Relaxed structures from a DFT study of gaseous MnO; name: manganese monoxide

They can include metastable forms and fragments. An ion may have rearranged or come apart. Learned potentials proposed many of the starting structures.

The neutral form of MnO (1 Mn and 1 O atoms, sextet), relaxed in ωB97X-D3(BJ):
2
pbc="F F F"
Mn 0.541 0.578 0.161
O -0.541 -0.578 -0.161

The cation of MnO (1 Mn and 1 O atoms, charge +1, quintet), relaxed in ωB97X-D3(BJ):
2
pbc="F F F"
Mn 0.61 0.603 0.133
O -0.61 -0.603 -0.133

The anion of MnO (1 Mn and 1 O atoms, charge -1, quintet), relaxed in ωB97X-D3(BJ):
2
pbc="F F F"
Mn 0.584 0.578 0.128
O -0.584 -0.578 -0.128
